Relaxed structures: F-43m GaAs(110) on Pm-3m SrTiO3(110)

1 cell of GaAs(110) on 1 of SrTiO3(110), with [1-10] along [001]; the film is strained by −2.3% and −2.3% in the plane and +1.5% along its normal. The learned potential PET-MAD placed the film on the substrate, for up to three pairs of terminations. DFT then relaxed up to 6 Å on each side of the interface, with the rest of the substrate held and the rest of the film rigid, and the same atoms of each slab alone.

The strained slab of F-43m GaAs(110) alone (12 As and 12 Ga atoms), relaxed in r2SCAN+rVV10:
24
Lattice="3.902 0 0 0 5.5182 0 0 0 35.84" pbc="T T F"
As 0.051 1.562 6.5
Ga 2.002 2.761 7.199
Ga 0.052 0.437 8.699
As 2.003 4.527 8.826
As 0.053 1.738 10.797
Ga 2.004 3.158 10.85
Ga 0.053 0.414 12.851
As 2.005 4.522 12.851
As 0.054 1.763 14.878
Ga 2.004 3.173 14.878
Ga 0.053 0.414 16.904
As 2.005 4.522 16.904
As 0.054 1.763 18.931
Ga 2.004 3.173 18.931
Ga 0.053 0.414 20.958
As 2.005 4.522 20.958
As 0.054 1.763 22.985
Ga 2.004 3.173 22.985
Ga 0.055 0.396 24.987
As 2.006 4.495 25.031
As 0.057 1.766 27.006
Ga 2.009 3.188 27.131
Ga 0.049 0 28.637
As 2.001 4.318 29.329
